Relaxed structures from a DFT study of the ligand transfer O* + SO2Cl2 → O-SO2Cl* + Cl*, which hands Cl to a top Al atom (originally bonded to 3 O) on bare α-Al2O3(0001)

They can include metastable forms and reference structures, such as a clean host or a free molecule. Learned potentials proposed many of the starting structures, and made any amorphous part.

A slab (Al56Cl2O86S), relaxed in r2SCAN+rVV10 with the first 35 atoms held:
145
Lattice="12.5758 0 0 -6.2879 10.891 0 0 0 25" pbc="T T F"
Al 0.001 0 6
Al 8.085 1.556 6
Al 3.594 3.112 6
Al -0.897 4.668 6
Al 7.187 6.224 6
Al 2.696 7.78 6
Al -1.796 9.335 6
O 11.002 0.59 6.137
O 1.299 1.069 6.137
O 3.871 1.453 6.137
O 6.511 2.146 6.137
O 9.383 2.625 6.137
O -0.621 3.009 6.137
O 2.019 3.702 6.137
O 4.892 4.181 6.137
O 7.464 4.565 6.137
O -2.472 5.258 6.137
O 0.401 5.737 6.137
O 2.972 6.121 6.137
O 5.612 6.814 6.137
O -4.091 7.293 6.137
O -1.519 7.677 6.137
O 1.121 8.369 6.137
O 3.994 8.848 6.137
O 6.565 9.233 6.137
O -3.37 9.925 6.137
O -0.498 10.404 6.137
O 2.074 10.789 6.137
Al 5.391 1.038 7.002
Al 0.899 2.594 7.002
Al 8.984 4.149 7.002
Al 4.492 5.705 7.002
Al 0.001 7.261 7.002
Al -4.491 8.817 7.002
Al 3.594 10.373 7.002
Al 2.692 0.52 7.287
Al 10.779 2.075 7.289
Al 6.288 3.625 7.283
Al 1.797 5.184 7.282
Al -2.692 6.743 7.276
Al 5.387 8.302 7.282
Al 0.902 9.856 7.28
O 4.278 0.073 8.272
O 6.791 0.568 8.282
O 9.592 0.93 8.274
O -0.216 1.617 8.292
O 2.295 2.113 8.29
O 5.098 2.492 8.288
O 7.863 3.183 8.293
O 10.383 3.674 8.284
O 0.612 4.044 8.283
O 3.376 4.723 8.287
O 5.891 5.216 8.278
O 8.693 5.597 8.271
O -1.108 6.286 8.272
O 1.409 6.785 8.279
O 4.2 7.151 8.275
O 6.975 7.842 8.28
O -3.091 8.337 8.285
O -0.276 8.722 8.261
O 2.481 9.398 8.279
O 4.991 9.894 8.279
O -4.783 10.269 8.284
Al 7.185 6.215 9.112
Al -1.784 9.36 9.15
Al 8.089 1.554 9.175
Al 3.587 3.103 9.19
Al -0.893 4.667 9.17
Al 2.707 7.787 9.178
Al 6.276 10.885 9.191
Al 5.39 1.053 9.597
Al 0.888 2.581 9.598
Al 8.976 4.129 9.623
Al 4.463 5.687 9.584
Al 0.042 7.263 9.557
Al -4.496 8.834 9.607
Al 3.587 10.376 9.591
O 5.758 6.712 10.419
O -1.464 7.922 10.393
O 8.363 0.102 10.479
O 11.166 0.471 10.49
O 1.109 0.959 10.504
O 3.874 1.658 10.498
O 6.681 2.05 10.489
O 9.192 2.501 10.451
O -0.635 3.222 10.481
O 2.178 3.584 10.491
O 4.706 4.09 10.5
O 7.49 4.8 10.535
O -2.322 5.172 10.456
O 0.195 5.649 10.474
O 2.963 6.322 10.481
O 8.308 7.129 10.466
O 1.3 8.262 10.472
O 3.803 8.75 10.476
O 6.556 9.439 10.462
O -3.18 9.824 10.451
O -0.684 10.323 10.477
Al -2.596 6.826 11.234
Al 2.674 0.485 11.511
Al 10.756 2.078 11.476
Al 6.317 3.624 11.532
Al 1.764 5.18 11.48
Al 5.377 8.318 11.467
Al 0.891 9.856 11.475
Al 7.05 6.245 11.621
Al 8.074 1.576 11.748
Al -1.822 9.347 11.739
Al 3.583 3.1 11.771
Al -0.978 4.65 11.769
Al 2.677 7.773 11.763
Al -6.271 10.861 11.792
O 6.807 7.718 12.535
O -2.963 8.151 12.465
O 6.955 0.45 12.617
O 9.585 1.151 12.637
O -0.411 1.515 12.629
O 2.447 1.991 12.637
O 5.107 2.696 12.65
O 7.717 3.106 12.63
O 10.466 3.578 12.601
O 0.569 4.256 12.626
O 3.171 4.628 12.639
O 6.074 5.143 12.627
O -1.392 6.209 12.554
O 1.534 6.67 12.623
O 4.21 7.344 12.61
O -0.307 8.897 12.6
O 2.289 9.303 12.624
O 5.15 9.77 12.637
O -4.759 10.367 12.649
O -2.203 10.844 12.647
Al 5.382 1.033 12.802
Al 0.874 2.599 12.796
Al 4.474 5.688 12.811
Al -0.052 7.236 12.775
Al 3.579 10.381 12.8
Al -4.474 8.714 13.081
Al 9.046 3.667 13.576
O 8.656 5.604 13.791
O -4.314 7.844 14.745
S 8.505 6.419 15.042
Cl 9.219 2.982 15.566
Cl -2.202 6.445 15.836
O 7.623 5.875 16.005

A slab (Al56Cl2O86S), relaxed in r2SCAN+rVV10 with the first 35 atoms held:
145
Lattice="12.5758 0 0 -6.2879 10.891 0 0 0 25" pbc="T T F"
Al 0.001 0 6
Al 8.085 1.556 6
Al 3.594 3.112 6
Al -0.897 4.668 6
Al 7.187 6.224 6
Al 2.696 7.78 6
Al -1.796 9.335 6
O 11.002 0.59 6.137
O 1.299 1.069 6.137
O 3.871 1.453 6.137
O 6.511 2.146 6.137
O 9.383 2.625 6.137
O -0.621 3.009 6.137
O 2.019 3.702 6.137
O 4.892 4.181 6.137
O 7.464 4.565 6.137
O -2.472 5.258 6.137
O 0.401 5.737 6.137
O 2.972 6.121 6.137
O 5.612 6.814 6.137
O -4.091 7.293 6.137
O -1.519 7.677 6.137
O 1.121 8.369 6.137
O 3.994 8.848 6.137
O 6.565 9.233 6.137
O -3.37 9.925 6.137
O -0.498 10.404 6.137
O 2.074 10.789 6.137
Al 5.391 1.038 7.002
Al 0.899 2.594 7.002
Al 8.984 4.149 7.002
Al 4.492 5.705 7.002
Al 0.001 7.261 7.002
Al -4.491 8.817 7.002
Al 3.594 10.373 7.002
Al 2.695 0.519 7.283
Al 10.781 2.075 7.284
Al 6.289 3.631 7.284
Al 1.796 5.188 7.284
Al -2.692 6.742 7.284
Al 5.389 8.298 7.284
Al 0.899 9.852 7.283
O 4.276 0.06 8.283
O 6.792 0.563 8.283
O 9.596 0.935 8.282
O -0.213 1.617 8.281
O 2.304 2.115 8.285
O 5.102 2.488 8.283
O 7.868 3.172 8.285
O 10.385 3.673 8.283
O 0.613 4.04 8.278
O 3.378 4.729 8.281
O 5.893 5.228 8.281
O 8.694 5.602 8.283
O -1.115 6.286 8.279
O 1.403 6.784 8.278
O 4.204 7.158 8.281
O 6.971 7.841 8.283
O -3.095 8.341 8.277
O -0.287 8.717 8.279
O 2.485 9.401 8.276
O 4.998 9.896 8.282
O -4.779 10.269 8.282
Al 0.001 0.002 9.179
Al 8.09 1.553 9.179
Al 3.594 3.116 9.179
Al -0.892 4.67 9.175
Al 7.185 6.223 9.178
Al 2.691 7.783 9.174
Al -1.798 9.327 9.172
Al 5.39 1.035 9.568
Al 0.899 2.594 9.582
Al 8.987 4.151 9.582
Al 4.488 5.708 9.581
Al 0.002 7.26 9.605
Al -4.492 8.816 9.577
Al 3.596 10.371 9.583
O 8.377 0.104 10.478
O 11.178 0.476 10.479
O 1.115 0.977 10.481
O 3.893 1.652 10.491
O 6.673 2.025 10.492
O 9.197 2.532 10.48
O -0.607 3.211 10.481
O 2.192 3.584 10.483
O 4.705 4.091 10.477
O 7.477 4.773 10.48
O -2.3 5.145 10.48
O 0.215 5.626 10.457
O 2.982 6.327 10.477
O 5.783 6.698 10.478
O 8.302 7.207 10.489
O -1.522 7.894 10.457
O 1.309 8.266 10.455
O 3.811 8.757 10.479
O 6.581 9.437 10.486
O -3.205 9.808 10.484
O -0.683 10.321 10.485
Al 2.693 0.515 11.478
Al 10.784 2.079 11.478
Al 6.288 3.637 11.479
Al 1.783 5.202 11.478
Al -2.672 6.744 11.482
Al 5.38 8.296 11.477
Al 0.902 9.834 11.473
Al -1.782 9.316 11.749
Al 12.573 0.001 11.762
Al 8.091 1.55 11.763
Al 3.587 3.122 11.763
Al -0.89 4.686 11.757
Al 7.191 6.224 11.76
Al 2.675 7.774 11.755
O 6.97 0.436 12.622
Al 5.395 1.044 12.619
O 9.61 1.139 12.626
O -0.399 1.524 12.626
O 2.477 2.001 12.628
O 5.112 2.707 12.619
O 7.688 3.08 12.62
O -2.011 3.565 12.62
O 0.622 4.256 12.628
O 3.187 4.643 12.626
O 6.067 5.119 12.624
O 8.712 5.811 12.625
O -1.277 6.209 12.611
O 1.55 6.677 12.605
O 4.204 7.366 12.621
O 6.779 7.744 12.623
O -2.908 8.228 12.635
O -0.266 8.892 12.6
O 2.293 9.298 12.629
O 5.167 9.782 12.626
O -4.767 10.476 12.626
O -2.191 10.849 12.62
Al 0.9 2.595 12.734
Al 8.988 4.15 12.742
Al 4.489 5.709 12.743
Al -4.493 8.811 12.685
Al 3.591 10.368 12.758
Al 0.003 7.255 13.033
O 0 7.453 14.971
Cl -1.473 9.799 15.364
O 1.292 9.442 15.726
S 0.109 8.671 15.753
Cl -0.242 8.046 17.633

A slab (Al56Cl2O86S), relaxed in r2SCAN+rVV10 with the first 35 atoms held:
145
Lattice="12.5758 0 0 -6.2879 10.891 0 0 0 25" pbc="T T F"
Al 0.001 0 6
Al 8.085 1.556 6
Al 3.594 3.112 6
Al -0.897 4.668 6
Al 7.187 6.224 6
Al 2.696 7.78 6
Al -1.796 9.335 6
O 11.002 0.59 6.137
O 1.299 1.069 6.137
O 3.871 1.453 6.137
O 6.511 2.146 6.137
O 9.383 2.625 6.137
O -0.621 3.009 6.137
O 2.019 3.702 6.137
O 4.892 4.181 6.137
O 7.464 4.565 6.137
O -2.472 5.258 6.137
O 0.401 5.737 6.137
O 2.972 6.121 6.137
O 5.612 6.814 6.137
O -4.091 7.293 6.137
O -1.519 7.677 6.137
O 1.121 8.369 6.137
O 3.994 8.848 6.137
O 6.565 9.233 6.137
O -3.37 9.925 6.137
O -0.498 10.404 6.137
O 2.074 10.789 6.137
Al 5.391 1.038 7.002
Al 0.899 2.594 7.002
Al 8.984 4.149 7.002
Al 4.492 5.705 7.002
Al 0.001 7.261 7.002
Al -4.491 8.817 7.002
Al 3.594 10.373 7.002
Al 2.695 0.519 7.283
Al 10.781 2.076 7.284
Al 6.289 3.632 7.284
Al 1.796 5.188 7.284
Al -2.692 6.742 7.284
Al 5.39 8.298 7.283
Al 0.898 9.852 7.283
O 4.279 0.061 8.283
O 6.794 0.563 8.285
O 9.595 0.935 8.284
O -0.214 1.615 8.282
O 2.305 2.115 8.286
O 5.103 2.489 8.284
O 7.867 3.171 8.287
O 10.384 3.672 8.283
O 0.613 4.039 8.277
O 3.379 4.731 8.28
O 5.893 5.229 8.281
O 8.694 5.6 8.282
O -1.115 6.285 8.278
O 1.402 6.784 8.276
O 4.203 7.16 8.283
O 6.97 7.841 8.282
O -3.095 8.34 8.275
O -0.288 8.718 8.28
O 2.485 9.402 8.277
O 4.997 9.898 8.282
O -4.778 10.269 8.28
Al 8.091 1.556 9.181
Al 3.594 3.118 9.18
Al -0.893 4.669 9.175
Al 7.186 6.224 9.178
Al 2.689 7.782 9.173
Al -1.801 9.327 9.175
Al -6.284 10.889 9.178
Al 5.39 1.035 9.564
Al 0.899 2.594 9.583
Al 8.986 4.152 9.583
Al 4.489 5.71 9.582
Al 0 7.26 9.606
Al -4.49 8.814 9.581
Al 3.596 10.371 9.575
O 8.38 0.101 10.489
O 11.169 0.474 10.487
O 1.115 0.974 10.479
O 3.898 1.651 10.495
O 6.67 2.02 10.501
O 9.194 2.532 10.481
O -0.608 3.212 10.48
O 2.194 3.587 10.481
O 4.705 4.093 10.476
O 7.475 4.771 10.481
O -2.3 5.144 10.479
O 0.215 5.625 10.456
O 2.982 6.33 10.476
O 5.785 6.701 10.478
O 8.301 7.2 10.482
O -1.524 7.894 10.455
O 1.311 8.266 10.451
O 3.812 8.766 10.487
O 6.579 9.439 10.477
O -3.201 9.809 10.477
O -0.679 10.327 10.49
Al 2.694 0.51 11.48
Al 10.785 2.083 11.479
Al 6.286 3.642 11.484
Al 1.781 5.204 11.479
Al -2.674 6.745 11.48
Al 5.389 8.295 11.477
Al 0.897 9.826 11.47
Al 0.006 0 11.76
Al 8.09 1.556 11.767
Al 3.585 3.126 11.763
Al -0.89 4.688 11.758
Al 7.193 6.227 11.759
Al 2.674 7.77 11.755
Al -1.786 9.313 11.757
O 6.964 0.442 12.634
Al 5.379 1.045 12.578
O 9.608 1.142 12.628
O -0.397 1.524 12.624
O 2.474 2.003 12.62
O 5.11 2.711 12.617
O 7.688 3.083 12.626
O -2.011 3.566 12.621
O 0.622 4.255 12.628
O 3.186 4.648 12.625
O 6.067 5.124 12.625
O 8.712 5.812 12.625
O -1.279 6.209 12.611
O 1.545 6.68 12.604
O 4.205 7.368 12.62
O 6.786 7.747 12.624
O -2.912 8.223 12.633
O -0.265 8.884 12.589
O 2.294 9.299 12.628
O 5.18 9.778 12.622
O -4.766 10.474 12.626
O -2.196 10.844 12.616
Al 0.899 2.596 12.747
Al 8.989 4.153 12.745
Al -4.489 8.814 12.741
Al 3.603 10.368 12.67
Al 4.49 5.711 12.756
Al -0.003 7.255 13.047
O 0.03 7.375 14.978
Cl 0.713 10.066 15.236
S 0.618 8.243 15.98
O 1.845 7.868 16.576
Cl -0.797 8.381 17.4

A slab (Al56Cl2O86S), relaxed in r2SCAN+rVV10 with the first 35 atoms held:
145
Lattice="12.5758 0 0 -6.2879 10.891 0 0 0 25" pbc="T T F"
Al 0.001 0 6
Al 8.085 1.556 6
Al 3.594 3.112 6
Al -0.897 4.668 6
Al 7.187 6.224 6
Al 2.696 7.78 6
Al -1.796 9.335 6
O 11.002 0.59 6.137
O 1.299 1.069 6.137
O 3.871 1.453 6.137
O 6.511 2.146 6.137
O 9.383 2.625 6.137
O -0.621 3.009 6.137
O 2.019 3.702 6.137
O 4.892 4.181 6.137
O 7.464 4.565 6.137
O -2.472 5.258 6.137
O 0.401 5.737 6.137
O 2.972 6.121 6.137
O 5.612 6.814 6.137
O -4.091 7.293 6.137
O -1.519 7.677 6.137
O 1.121 8.369 6.137
O 3.994 8.848 6.137
O 6.565 9.233 6.137
O -3.37 9.925 6.137
O -0.498 10.404 6.137
O 2.074 10.789 6.137
Al 5.391 1.038 7.002
Al 0.899 2.594 7.002
Al 8.984 4.149 7.002
Al 4.492 5.705 7.002
Al 0.001 7.261 7.002
Al -4.491 8.817 7.002
Al 3.594 10.373 7.002
Al 2.696 0.519 7.283
Al 10.781 2.075 7.284
Al 6.288 3.631 7.283
Al 1.797 5.188 7.284
Al -2.692 6.742 7.284
Al 5.389 8.299 7.284
Al 0.899 9.852 7.284
O 4.275 0.059 8.284
O 6.791 0.561 8.281
O 9.595 0.937 8.284
O -0.214 1.617 8.28
O 2.303 2.115 8.283
O 5.101 2.488 8.282
O 7.869 3.173 8.285
O 10.385 3.674 8.282
O 0.614 4.04 8.276
O 3.38 4.729 8.281
O 5.895 5.227 8.283
O 8.693 5.603 8.285
O -1.116 6.284 8.279
O 1.403 6.784 8.278
O 4.205 7.158 8.282
O 6.971 7.842 8.283
O -3.095 8.342 8.277
O -0.287 8.715 8.278
O 2.485 9.401 8.277
O 4.999 9.897 8.283
O -4.78 10.269 8.283
Al 0.001 0.004 9.178
Al 8.084 1.553 9.179
Al 3.594 3.114 9.178
Al -0.889 4.669 9.175
Al 7.183 6.226 9.18
Al 2.691 7.783 9.175
Al -1.795 9.327 9.173
Al 5.389 1.033 9.575
Al 0.901 2.595 9.582
Al 8.986 4.151 9.571
Al 4.487 5.707 9.583
Al 0.003 7.26 9.607
Al -4.491 8.818 9.573
Al 3.595 10.372 9.583
O 8.376 0.105 10.479
O 11.178 0.477 10.479
O 1.115 0.977 10.478
O 3.887 1.655 10.486
O 6.676 2.026 10.483
O 9.198 2.542 10.487
O -0.606 3.213 10.478
O 2.193 3.588 10.482
O 4.706 4.089 10.478
O 7.485 4.769 10.49
O -2.308 5.142 10.484
O 0.215 5.625 10.456
O 2.982 6.327 10.479
O 5.786 6.697 10.478
O 8.301 7.209 10.491
O -1.525 7.894 10.452
O 1.31 8.265 10.456
O 3.812 8.758 10.48
O 6.585 9.435 10.489
O -3.209 9.807 10.49
O -0.685 10.315 10.482
Al 2.695 0.519 11.48
Al 10.789 2.079 11.478
Al 6.283 3.63 11.479
Al 1.784 5.204 11.481
Al -2.669 6.748 11.475
Al 5.379 8.296 11.479
Al 0.897 9.83 11.479
Al -0.001 0.004 11.762
Al 8.086 1.544 11.761
Al 3.587 3.121 11.76
Al -0.885 4.688 11.757
Al 7.186 6.225 11.764
Al 2.674 7.775 11.759
Al -1.777 9.318 11.753
O 6.967 0.435 12.623
O 9.609 1.14 12.621
O -0.397 1.526 12.626
O 2.475 2.004 12.625
O 5.108 2.701 12.62
O 7.679 3.072 12.616
O -2.005 3.566 12.618
Al 8.985 4.14 12.646
O 0.623 4.257 12.631
O 3.188 4.642 12.625
O 6.064 5.117 12.625
O 8.712 5.809 12.629
O -1.274 6.216 12.598
O 1.55 6.679 12.612
O 4.205 7.366 12.622
O 6.781 7.745 12.625
O -2.909 8.226 12.633
Al -4.493 8.819 12.65
O -0.267 8.887 12.599
O 2.295 9.301 12.63
O 5.169 9.784 12.624
O -4.767 10.484 12.625
O -2.191 10.849 12.626
Al 5.393 1.04 12.677
Al 0.9 2.598 12.748
Al 4.487 5.708 12.756
Al 3.593 10.37 12.751
Al 0.007 7.259 13.051
O -0.121 7.297 14.977
Cl -2.77 6.564 15.443
Cl -1.774 9.483 15.507
S -1.173 7.634 15.921
O -0.864 7.506 17.295
